Relaxed structures: amorphous SiO2/HfO2 with an oxide layer of 75% Tm and 25% Pa

Each slab has the added oxide between SiO2 below and HfO2 above. Learned potentials melted, quenched and relaxed it. DFT then relaxed only its middle, for up to 12 steps.

A slab (Hf24O110Pa2Si24Tm6), relaxed in r2SCAN:
166
Lattice="10.5 0 0 0 10.5 0 0 0 29" pbc="T T F"
O 6.88 1.986 5.149
O 9.453 3.037 5.139
O 0.9 5.006 5.243
O 8.8 5.603 5.364
O 7.811 8.13 5.384
O 8.746 0.333 5.522
O 3.539 5.602 5.54
O 6.226 5.941 5.643
Si 8.409 1.913 5.725
O 4.389 0.881 5.802
O 4.967 3.49 5.848
Si 9.922 4.499 5.759
O 1.839 7.519 5.753
Si 2.026 5.938 6.006
Si 7.684 6.596 5.986
Si 5.539 1.998 6.072
O 10.185 8.838 6.072
Si 8.664 9.329 6.133
O 2.057 10.131 6.054
Si 4.941 5.082 6.159
Si 1.22 8.806 6.496
Si 3.386 0.126 6.843
O 8.416 2.32 7.296
O 10.035 4.465 7.388
O 3.985 9.291 7.529
O 5.978 1.661 7.618
O 1.813 5.718 7.607
O 7.998 6.759 7.6
O 8.048 9.364 7.653
O 4.933 5.23 7.762
O 3.024 1.074 8.087
O 1.264 8.725 8.117
O 1.68 3.224 8.185
Si 0.859 4.606 8.302
O 5.887 7.891 8.311
Si 7.259 2.281 8.412
Si 7.469 8.053 8.452
Si 4.512 8.521 8.83
Si 2.818 2.373 8.971
O 6.779 3.717 8.977
Si 5.299 4.348 9.051
O 4.184 3.188 9.205
O 3.584 7.312 9.47
O 9.943 10.169 9.548
O 7.926 1.469 9.615
Si 0.594 8.988 9.597
O 0.386 4.887 9.821
O 7.796 8.072 10.01
O 10.316 7.627 10.072
O 4.699 9.505 10.093
O 5.251 5.356 10.316
Si 9.121 0.755 10.42
O 2.344 1.91 10.46
Si 3.951 6.247 10.635
O 1.671 9.383 10.711
O 2.731 5.202 10.789
O 10.252 1.787 10.985
Si 8.949 7.421 10.952
Si 1.186 5.059 11.193
O 8.605 5.94 11.407
Si 1.21 2.066 11.58
O 8.302 0.233 11.707
Tm 3.463 9.072 11.655
O 1.166 3.671 12.057
O 4.042 6.993 12.07
O 0.744 6.156 12.268
O 8.987 8.331 12.315
Si 8.636 9.775 12.946
O 1.624 1.506 13.05
Tm 8.182 5.053 13.233
O 6.01 4.742 13.424
O 9.572 3.512 13.687
O 3.968 9.804 13.664
Si 0.522 6.593 13.822
O 9.916 10.341 13.758
Tm 4.098 5.578 13.885
O 1.204 8.027 13.972
O 3.317 3.427 14.147
O 7.454 9.733 14.052
O 5.56 1.424 14.317
Hf 0.864 3.31 14.284
O 9.481 6.513 14.315
Pa 3.546 1.427 14.742
O 1.347 5.414 14.713
O 3.963 7.397 14.977
Tm 6.045 3.46 15.107
Si 3.904 8.957 15.081
Hf 0.608 9.6 15.088
O 1.64 1.782 15.61
O 7.698 4.948 15.554
Hf 6.87 0.231 15.663
O 2.56 9.717 15.683
O 7.664 2.112 15.904
O 4.776 5.044 15.902
O 5.079 9.58 16.092
O 0.048 3.488 16.223
Tm 8.506 7.118 16.276
O 10.443 8.143 16.398
O 4.626 2.215 16.563
O 10.465 0.149 16.762
O 7.607 9.183 16.787
Hf 8.635 3.744 16.867
Tm 1.03 5.574 17.012
O 9.509 5.574 17.449
Hf 0.767 1.966 17.582
Hf 5.503 5.534 17.6
O 6.869 6.988 17.69
O 6.807 3.915 17.846
O 6.446 0.564 17.914
O 1.842 3.781 17.969
O 1.752 7.405 18.069
Hf 5.907 8.784 18.079
Hf 0.648 9.197 18.081
O 1.95 0.342 18.151
O 9.366 2.155 18.316
Hf 5.533 2.4 18.346
O 4.508 7.089 18.421
O 4.525 4.299 18.841
O 4.131 9.36 19.22
O 9.537 9.528 19.158
Pa 8.15 0.476 19.438
O 4.019 1.973 19.56
Hf 2.964 7.487 19.635
Hf 2.794 3.742 19.704
Hf 2.971 0.325 19.849
O 6.811 9.271 19.845
O 6.817 2.005 20
O 1.486 2.092 19.997
O 1.638 9.095 20.041
O 2.183 5.641 20.064
O 4.904 0.367 21.641
O 10.153 0.364 21.638
O 4.902 3.864 21.642
O 10.152 3.859 21.634
O 4.902 7.364 21.641
O 10.15 7.363 21.634
O 2.183 0.363 21.832
O 7.433 0.369 21.836
O 2.183 3.866 21.829
O 7.431 3.866 21.835
O 2.182 7.364 21.834
O 7.432 7.367 21.841
Hf 1.068 2.114 22.115
Hf 6.317 2.117 22.125
Hf 1.07 5.612 22.116
Hf 6.32 5.616 22.126
Hf 1.07 9.114 22.117
Hf 6.32 9.118 22.124
Hf 3.655 0.364 23.224
Hf 8.907 0.366 23.224
Hf 3.653 3.864 23.224
Hf 8.908 3.864 23.222
Hf 3.656 7.363 23.226
Hf 8.91 7.364 23.225
O 2.51 2.116 23.64
O 4.953 2.114 23.601
O 7.762 2.117 23.649
O 10.205 2.115 23.594
O 2.511 5.614 23.646
O 4.954 5.615 23.6
O 10.206 5.612 23.59
O 2.511 9.115 23.647
O 4.954 9.114 23.597
O 10.206 9.109 23.593
O 7.764 5.615 23.651
O 7.764 9.12 23.651

A slab (Hf24O110Pa2Si24Tm6), relaxed in r2SCAN:
166
Lattice="10.5 0 0 0 10.5 0 0 0 30" pbc="T T F"
O 8.882 0.385 5.326
O 0.942 1.291 5.42
O 0.524 9.231 5.549
O 6.196 0.616 5.638
O 3.593 0.827 5.553
O 0.556 6.672 5.78
Si 10.387 0.167 5.906
O 7.774 2.646 6.119
O 2.601 3.229 6.061
Si 7.65 1.052 6.172
Si 2.325 1.642 6.162
O 9.667 4.363 6.277
O 2.803 8.039 6.285
Si 1.197 8.036 6.401
Si 4.857 0.524 6.537
O 7.023 5.058 6.542
O 5.389 7.23 6.468
Si 0.125 5.529 6.847
Si 8.195 3.984 6.898
O 4.294 5.002 6.873
Si 5.708 5.776 7.13
Si 4.173 8.086 7.146
O 4.696 9.592 7.238
Si 2.924 4.26 7.277
O 10.269 0.291 7.516
O 1.544 5.079 7.507
O 7.701 0.554 7.724
O 2.305 1.253 7.765
O 4.858 1.587 7.795
O 9.619 6.216 7.941
O 0.794 8.129 7.999
O 8.791 8.791 8.421
Si 8.999 10.402 8.426
O 8.339 3.732 8.495
O 3.883 7.493 8.639
Si 3.509 1.893 8.672
O 3.242 3.494 8.681
O 5.988 5.991 8.717
Si 9.894 7.629 8.677
Si 4.867 6.722 9.659
O 9.458 0.245 9.962
O 7.078 2.055 10.118
Si 8.088 3.38 10.067
O 3.629 1.318 10.181
O 10.277 7.543 10.202
O 3.931 5.624 10.364
O 9.546 2.818 10.59
O 5.46 7.779 10.684
O 6.842 9.903 10.997
Tm 0.644 9.172 11.103
Si 9.579 1.337 11.215
O 7.607 4.483 11.154
Si 6.87 0.987 11.348
Si 3.939 1.832 11.708
O 3.653 3.415 11.746
Si 3.823 5.021 11.847
Si 6.417 8.486 11.797
O 0.421 0.863 11.919
O 5.525 1.528 12.125
O 8.264 1.185 12.207
O 7.41 7.278 12.271
O 2.271 8.558 12.434
O 9.74 8.747 12.468
O 5.22 5.348 12.585
O 2.617 5.827 12.605
O 3.109 0.946 12.773
Hf 7.093 5.416 12.859
O 5.653 9.014 13.084
Si 2.255 7.217 13.354
O 1.553 3.407 13.588
Tm 1.22 1.311 13.905
Tm 3.93 9.706 13.896
Si 10.132 8.518 13.968
O 0.733 7.212 14.057
O 7.266 3.759 14.22
O 3.398 7.544 14.484
O 4.214 3.782 14.577
O 0.118 9.953 14.556
Si 2.581 3.767 14.755
O 4.938 0.753 15.049
Hf 5.726 2.521 15.016
O 8.924 8.232 15.022
O 6.272 6.332 15.074
O 9.001 5.528 15.249
O 10.048 1.994 15.36
O 2.331 5.201 15.478
O 2.515 10.24 15.551
O 2.312 2.413 15.702
Hf 8.759 3.541 15.696
O 7.506 1.763 15.918
Tm 8.942 10.457 15.965
Tm 0.471 6.1 16.146
Pa 4.44 6.457 16.149
Hf 7.881 6.994 16.283
O 1.139 8.034 16.598
Si 1.593 9.537 16.713
O 4.702 8.506 16.807
O 10.477 4.04 16.936
Tm 3.961 0.79 17.037
O 5.333 2.662 16.971
O 7.544 8.929 17.014
O 0.422 0.168 17.088
Hf 0.819 2.241 17.094
O 8.037 3.764 17.616
O 6.286 6.716 17.686
O 9.358 6.739 17.673
O 3.246 6.032 17.759
O 8.659 0.811 17.938
Hf 7.013 1.978 18.009
O 2.611 9.682 17.998
O 2.561 2.063 18.082
O 5.795 0.295 18.219
Pa 6.052 8.705 18.493
O 0.186 2.408 19.162
O 0.056 9.04 19.186
Hf 9.315 4.033 19.313
O 0.53 5.293 19.383
Hf 9.658 0.246 19.587
Hf 9.96 7.134 19.608
Hf 2.605 5.88 19.654
O 3.979 7.666 19.75
O 3.619 0.536 19.938
O 7.943 2.424 19.854
Hf 2.175 9.276 19.912
O 7.988 9.31 19.887
Hf 2.24 2.081 19.999
O 3.277 3.983 19.999
O 8.36 5.73 19.999
O 1.425 7.406 20.293
O 1.1 0.43 20.418
O 5.693 9.26 21.025
O 5.648 2.284 21.094
O 5.694 5.752 21.079
O 9.222 3.889 21.506
O 9.185 7.562 21.544
O 9.096 0.535 21.551
Hf 4.718 0.526 21.675
Hf 4.688 4.025 21.657
O 3.271 5.853 21.688
Hf 4.729 7.505 21.7
O 3.243 9.232 21.728
O 3.274 2.245 21.774
Hf 7.624 2.271 21.946
Hf 7.624 5.774 21.945
Hf 7.624 9.272 21.949
O 6.734 0.521 22.571
O 0.709 2.262 22.602
O 6.736 4.022 22.564
O 0.708 5.767 22.605
O 6.733 7.521 22.572
O 0.708 9.265 22.613
Hf 10.146 0.519 23.318
Hf 10.148 4.02 23.305
Hf 10.146 7.52 23.314
O 3.786 0.518 23.491
Hf 2.46 2.267 23.538
O 3.788 4.021 23.49
Hf 2.461 5.768 23.54
O 3.79 7.52 23.502
Hf 2.461 9.265 23.544
O 8.932 2.269 23.665
O 8.93 5.764 23.661
O 8.929 9.266 23.671
O 1.421 0.52 24.387
O 1.421 4.015 24.378
O 1.42 7.514 24.386

A slab (Hf24O110Pa2Si24Tm6), relaxed in r2SCAN:
166
Lattice="10.5 0 0 0 10.5 0 0 0 29" pbc="T T F"
O 8.595 2.858 5.071
O 0.786 3.398 5.247
O 10.207 0.818 5.335
O 5.875 2.416 5.392
O 2.65 5.409 5.409
O 3.262 2.797 5.545
O 3.583 8.041 5.619
O 1.741 9.798 5.611
Si 10.053 2.413 5.673
O 4.184 0.282 5.831
Si 7.246 3.088 5.972
Si 2.167 3.931 5.95
O 9.866 8.601 6.029
Si 4.482 1.883 6.076
Si 0.245 10.005 6.145
O 5.073 6.066 6.183
Si 3.532 6.531 6.223
O 7.477 7.368 6.221
Si 3.209 9.513 6.207
O 7.181 4.684 6.254
Si 6.567 6.095 6.758
Si 8.673 8.107 7.053
O 10.048 2.59 7.283
O 7.49 2.323 7.381
O 2.063 4.099 7.585
O 4.572 2.184 7.665
O 2.935 6.519 7.744
O 0.291 10.341 7.735
O 3.147 9.309 7.809
O 8.343 9.506 7.848
Si 8.811 2.454 8.303
O 8.938 7.068 8.322
O 6.499 6.269 8.379
O 5.513 10.382 8.611
Si 2.335 5.307 8.655
Si 9.527 10.202 8.745
Si 4.907 1.372 8.99
Si 4.061 9.729 9.07
O 8.947 1.128 9.165
O 8.722 3.601 9.384
Si 7.745 6.693 9.404
O 1.017 5.646 9.551
O 3.566 0.686 9.692
O 3.513 4.781 9.651
O 5.737 2.332 9.952
O 4.264 8.539 10.1
O 9.983 9.67 10.194
O 7.367 7.91 10.43
O 8.209 5.647 10.532
Si 8.482 4.102 10.895
O 2.078 7.472 10.992
Si 1.165 6.131 11.12
Si 3.663 4.929 11.26
Si 3.624 7.767 11.348
Si 5.769 2.795 11.491
O 4.399 6.347 11.566
Si 9.53 10.311 11.625
O 8.158 0.728 11.684
O 7.146 3.589 11.671
O 2.128 4.973 11.829
O 4.496 3.704 11.883
O 9.701 3.685 11.876
O 10.403 6.469 12.02
Si 7.511 8.206 12.03
O 6.389 9.375 12.25
O 0.116 0.708 12.389
O 5.706 1.473 12.437
O 9.011 8.928 12.366
Si 6.889 0.369 12.632
O 3.652 8.622 12.697
O 7.527 7.133 13.226
Pa 0.041 2.608 13.561
Pa 9.805 7.122 14.041
O 7.202 0.381 14.2
O 0.415 4.888 14.361
O 3.038 5.778 14.488
Hf 3.138 8.273 14.51
O 2.103 3.057 14.587
O 1.182 7.89 14.649
O 8.918 2.733 14.718
Si 1.916 4.685 14.948
O 3.333 10.254 15.073
O 0.408 1.105 15.163
O 8.947 8.705 15.198
O 8.665 6.015 15.4
O 4.798 7.646 15.364
Tm 5.466 0.519 15.525
Tm 8.767 0.292 15.797
Tm 7.03 7.529 15.77
Hf 2.353 1.264 15.935
O 4.147 2.096 16.338
Tm 8.065 4.071 16.251
O 6.87 2.008 16.381
Tm 4.15 5.776 16.377
O 6.304 5.463 16.471
O 6.719 9.625 16.546
O 2.056 4.817 16.575
O 2.008 0.329 17.656
O 9.639 4.354 17.707
O 9.687 0 17.765
O 2.095 7.664 17.825
O 4.754 0.359 18.029
Hf 5.679 2.316 17.991
Tm 0.755 5.846 18.021
O 4.675 7.114 18.039
O 10.009 7.61 18.029
O 4.598 4.181 18.056
O 7.204 7.498 18.094
Hf 0.836 9.208 18.311
O 7.164 3.759 18.457
Hf 6.161 5.699 18.611
Hf 6.243 9.449 18.556
O 7.095 0.896 18.831
Hf 3.326 0.562 19.509
O 2.326 2.301 19.486
O 2.34 5.629 19.473
Hf 3.387 7.473 19.52
Hf 8.876 0.442 19.576
Hf 8.898 4.105 19.561
Hf 8.743 7.494 19.58
Hf 3.395 3.939 19.69
O 2.294 9.308 19.766
O 7.654 5.774 19.929
O 7.692 9.218 19.91
O 4.845 2.249 19.986
O 9.692 2.261 19.999
O 10.15 5.717 20.009
O 4.832 9.114 20.003
O 10.189 9.267 20.049
O 4.829 5.721 20.146
O 3.674 0.479 21.713
O 8.924 0.485 21.707
O 3.67 3.983 21.711
O 8.919 3.985 21.708
O 3.672 7.483 21.714
O 8.922 7.476 21.71
O 0.95 0.478 21.909
O 6.201 0.479 21.9
O 0.947 3.979 21.913
O 6.197 3.979 21.901
O 0.949 7.473 21.912
O 6.199 7.48 21.902
Hf 5.083 2.228 22.192
Hf 10.335 2.228 22.195
Hf 5.083 5.729 22.191
Hf 10.333 5.726 22.2
Hf 5.083 9.23 22.195
Hf 10.337 9.226 22.194
Hf 2.421 0.476 23.298
Hf 7.671 0.479 23.29
Hf 2.421 3.977 23.299
Hf 7.668 3.978 23.292
Hf 2.421 7.475 23.301
Hf 7.668 7.478 23.293
O 1.272 2.227 23.725
O 3.714 2.228 23.664
O 6.52 2.229 23.718
O 8.962 2.231 23.663
O 1.274 5.726 23.731
O 3.717 5.729 23.667
O 6.521 5.729 23.716
O 8.962 5.728 23.672
O 1.272 9.225 23.724
O 3.714 9.231 23.67
O 6.522 9.229 23.718
O 8.962 9.232 23.661

A slab (Hf24O110Pa2Si24Tm6), relaxed in r2SCAN:
166
Lattice="10.5 0 0 0 10.5 0 0 0 29" pbc="T T F"
O 2.804 2.815 5.139
O 8.186 3.61 5.12
O 5.684 2.677 5.287
O 4.209 0.537 5.35
O 9.304 6.249 5.377
O 7.726 0.898 5.504
O 0.268 4.088 5.46
O 0.856 7.983 5.562
Si 4.201 2.12 5.712
Si 7.235 2.443 5.795
Si 9.264 4.665 5.794
O 8.827 8.846 5.803
O 6.186 9.282 5.783
O 3.549 8.567 5.87
Si 1.425 3.113 6.031
Si 9.853 7.605 6.113
Si 4.667 9.713 6.171
Si 7.643 9.903 6.196
O 0.707 1.694 6.425
Si 2.077 8.446 6.545
O 1.689 9.894 7.15
O 4.124 2.274 7.318
O 8.797 4.752 7.348
O 7.365 2.613 7.417
O 1.978 3.761 7.416
Si 0.971 0.713 7.707
O 10.065 7.369 7.74
O 2.145 7.383 7.778
O 4.688 10.034 7.759
O 7.71 10.076 7.807
Si 2.926 2.761 8.285
Si 7.881 3.848 8.335
O 10.11 0.345 8.47
O 6.396 4.372 8.631
O 1.993 1.491 8.715
Si 0.854 7.152 8.743
Si 8.591 0.097 9.002
Si 4.745 9.639 9.339
O 0.928 5.677 9.371
O 3.716 3.277 9.584
Tm 5.761 2.668 9.663
O 5.791 8.435 9.669
O 7.978 1.317 9.827
O 8.532 4.103 9.852
O 7.631 6.616 9.918
O 0.685 8.177 9.998
O 3.277 9.459 10.018
O 8.351 9.318 10.085
O 5.404 0.378 10.184
Si 7.217 8.102 10.367
Si 7.643 5.179 10.762
Si 1.518 5.291 10.854
O 3.054 5.671 11.04
O 1.129 3.769 11.203
O 6.254 4.474 11.21
O 1.721 0.759 11.497
Si 2.666 9.964 11.471
Si 0.654 7.857 11.603
O 4.982 2.187 11.707
Tm 8.466 0.432 11.859
Si 5.256 0.635 11.879
O 9.387 2.359 11.946
Tm 4.184 4.15 11.882
O 0.747 6.292 11.912
O 7.205 8.068 12.019
O 8.377 5.737 12.185
O 9.701 8.231 12.223
O 1.853 8.76 12.228
O 3.998 10.238 12.398
O 6.589 0.33 12.681
Pa 0.672 2.297 12.669
Si 8.468 7.267 12.747
O 2.573 3.267 13.279
O 9.935 0.279 13.355
O 5.004 3.892 13.876
O 8.612 7.539 14.357
O 8.131 2.641 14.848
O 2.632 1.122 14.883
O 0.157 3.72 14.866
Hf 6.556 3.833 15.104
O 3.632 7.647 15.119
Tm 9.333 9.801 15.081
Pa 3.381 2.989 15.19
O 7.633 5.486 15.348
Tm 2.606 9.551 15.445
Si 9.566 2.76 15.543
O 0.569 8.838 15.608
O 5.335 2.096 15.694
O 2.559 5.164 15.737
O 10.203 1.284 15.758
O 5.062 5.247 15.901
Si 3.752 6.27 15.884
Si 7.84 7.023 15.874
O 7.005 8.446 15.928
Tm 0.701 4.876 16.922
O 9.142 7.095 17.003
O 1.694 2.878 17.165
O 9.51 3.235 17.179
O 4.092 9.896 17.15
O 6.794 3.493 17.301
O 1.374 6.845 17.441
O 1.575 10.217 17.411
O 6.752 6.647 17.464
O 4.084 6.745 17.484
O 9.416 10.152 17.479
O 6.61 10.434 17.53
O 4.238 3.341 17.599
Hf 5.712 8.605 17.578
Hf 5.652 1.692 17.698
Hf 0.327 8.501 17.692
Hf 0.393 1.36 17.752
Hf 5.533 5.054 17.967
Hf 8.296 3.421 18.923
O 1.784 4.873 18.909
Hf 3.029 10.152 18.945
Hf 2.817 3.171 18.995
Hf 2.721 6.708 19.031
Hf 8.24 6.752 18.974
Hf 8.095 10.344 18.976
O 7.127 1.725 19.131
O 7.094 8.544 19.098
O 1.786 8.528 19.245
O 1.815 1.412 19.268
O 4.381 1.378 19.3
O 9.557 5.085 19.269
O 9.616 1.57 19.352
O 7.032 5.003 19.351
O 9.607 8.367 19.396
O 4.39 8.531 19.387
O 4.252 5.084 19.495
O 3.204 3.253 21.066
O 8.455 3.261 21.069
O 3.209 6.759 21.065
O 8.457 6.758 21.07
O 3.207 10.265 21.069
O 8.459 10.258 21.07
O 0.483 3.259 21.265
O 5.733 3.256 21.263
O 0.485 6.757 21.259
O 5.735 6.759 21.266
O 0.485 10.258 21.267
O 5.737 10.259 21.26
Hf 4.622 5.007 21.549
Hf 4.618 1.507 21.553
Hf 9.871 1.508 21.553
Hf 9.869 5.008 21.553
Hf 4.623 8.509 21.551
Hf 9.871 8.507 21.554
Hf 1.957 6.756 22.648
Hf 1.956 3.257 22.652
Hf 7.204 3.257 22.653
Hf 7.207 6.757 22.656
Hf 1.957 10.258 22.655
Hf 7.206 10.258 22.653
O 3.25 1.509 23.029
O 8.498 1.51 23.024
O 3.251 5.007 23.019
O 8.5 5.01 23.028
O 3.251 8.51 23.021
O 8.501 8.508 23.026
O 0.808 1.508 23.081
O 6.057 1.507 23.079
O 0.81 5.01 23.078
O 6.059 5.008 23.078
O 0.81 8.505 23.079
O 6.06 8.511 23.081

A slab (Hf24O110Pa2Si24Tm6), relaxed in r2SCAN:
166
Lattice="10.5 0 0 0 10.5 0 0 0 29" pbc="T T F"
O 7.322 1.73 5.204
O 6.641 9.567 5.283
O 9.236 10.458 5.312
O 0.609 8.67 5.428
O 7.77 4.581 5.521
O 7.495 7.1 5.469
O 1.306 0.767 5.672
O 10.034 6.24 5.735
Si 7.697 0.242 5.756
O 2.22 6.694 5.929
O 4.83 7.526 5.871
Si 6.352 8.117 6.015
Si 0.179 10.134 5.967
O 3.028 2.708 6.142
Si 7.357 3.101 6.11
Si 8.454 5.959 6.112
O 4.219 4.967 6.231
Si 0.727 7.261 6.229
Si 3.73 6.478 6.496
O 5.844 3.1 6.727
Si 1.938 1.7 6.844
Si 4.263 3.494 6.898
O 8.655 2.882 7.039
O 7.672 0.173 7.39
O 0.671 2.4 7.645
O 6.643 8.289 7.598
O 0.143 10.117 7.597
O 8.443 6.073 7.745
O 0.541 7.594 7.83
O 2.887 0.908 7.93
O 3.634 6.554 8.093
Si 9.725 2.888 8.226
Si 7.491 9.409 8.399
O 3.903 3.24 8.491
Si 0.024 8.908 8.678
O 10.012 4.357 8.861
O 8.895 8.744 8.891
Si 3.386 1.849 9.192
Si 8.942 5.518 9.22
O 9.416 1.921 9.457
Si 3.898 6.958 9.585
O 6.867 10.159 9.673
O 4.674 1.102 9.843
O 4.51 8.477 9.811
O 7.484 5.325 9.959
O 4.997 5.89 10.094
O 0.633 9.017 10.163
O 2.249 2.083 10.257
Si 6.042 0.742 10.539
O 9.742 6.022 10.605
O 2.642 6.825 10.575
Si 6.381 6.086 10.842
Tm 0.363 1.745 11.04
O 6.77 2.075 11.075
O 6.606 7.717 11.131
Si 5.244 8.654 11.258
O 9.08 3.588 11.681
Si 0.5 8.981 11.808
O 5.753 10.135 11.795
Si 9.653 5.104 11.976
Si 7.974 2.416 12.14
Si 2.883 7.089 12.178
O 0.824 10.477 12.245
O 8.789 1.034 12.266
O 4.188 8.107 12.349
O 6.216 5.555 12.364
O 9.622 8.485 12.525
O 1.526 7.942 12.564
O 1.034 2.551 12.887
O 0.454 5.237 12.918
O 3.113 5.818 13.047
O 8.626 5.867 13.01
Tm 7.957 9.725 13.159
O 7.327 2.884 13.543
Si 7.122 6.157 13.553
Tm 2.337 3.971 13.733
O 4.495 3.382 13.986
O 7.209 7.671 14.145
Tm 0.843 0.973 14.218
Tm 10.395 6.942 14.162
O 2.825 0.256 14.378
O 6.385 0.126 14.69
O 9.221 10.342 14.802
O 6.708 5.361 14.915
Pa 5.99 3.224 15.198
O 1.66 7.006 15.297
O 1.771 2.64 15.422
Hf 4.37 10.38 15.356
O 4.059 8.383 15.67
O 9.216 6.08 15.795
O 3.924 5.629 15.904
Si 3.13 7.033 15.904
O 4.574 1.849 16.115
Hf 7.78 0.138 16.163
O 8.168 2.084 16.443
Hf 7.315 6.804 16.365
O 8.139 8.603 16.648
Hf 2.705 2.027 17.025
O 3.355 10.463 17.244
O 6.068 4.229 17.372
O 6.01 10.146 17.427
O 0.841 0.786 17.515
O 5.643 7.191 17.519
O 3.035 7.202 17.62
Tm 9.908 5.26 17.679
O 0.71 3.484 17.8
O 3.328 3.773 17.842
O 0.308 7.266 17.931
Hf 9.714 2.01 18.04
Hf 4.441 5.475 17.98
Hf 4.403 8.86 18.029
O 8.543 0.264 18.25
O 8.173 6.432 18.207
Pa 9.123 8.378 18.631
O 8.676 3.655 18.693
Hf 6.715 0.081 19.349
O 2.673 1.888 19.288
Hf 6.778 3.788 19.27
Hf 1.643 0.216 19.353
Hf 1.908 3.852 19.422
Hf 1.75 7.213 19.373
O 2.775 8.994 19.379
O 2.968 5.594 19.538
O 6.019 1.984 19.643
O 5.545 5.259 19.743
O 0.074 1.749 19.847
O 0.424 5.437 19.754
O 5.293 9.251 19.773
O 0.307 9.024 19.851
O 7.859 8.993 19.957
O 1.488 0.224 21.479
O 6.737 0.224 21.469
O 1.486 3.722 21.476
O 6.734 3.727 21.469
O 1.488 7.228 21.475
O 6.736 7.223 21.467
O 4.209 0.228 21.662
O 9.462 0.225 21.669
O 4.205 3.725 21.661
O 9.46 3.726 21.669
O 4.21 7.225 21.669
O 9.458 7.228 21.663
Hf 5.325 1.977 21.948
Hf 5.325 8.977 21.948
Hf 0.077 1.976 21.961
Hf 0.073 5.478 21.954
Hf 5.323 5.474 21.951
Hf 0.077 8.975 21.96
Hf 2.744 0.224 23.06
Hf 7.989 0.223 23.055
Hf 2.739 3.723 23.059
Hf 7.986 3.725 23.055
Hf 2.739 7.225 23.059
Hf 7.986 7.224 23.054
O 1.445 1.976 23.436
O 6.693 1.978 23.422
O 1.441 5.479 23.427
O 6.689 5.476 23.426
O 1.447 8.974 23.434
O 6.693 8.976 23.423
O 3.889 1.975 23.478
O 9.134 1.975 23.482
O 3.883 5.471 23.479
O 9.131 5.477 23.478
O 3.889 8.978 23.478
O 9.135 8.973 23.482
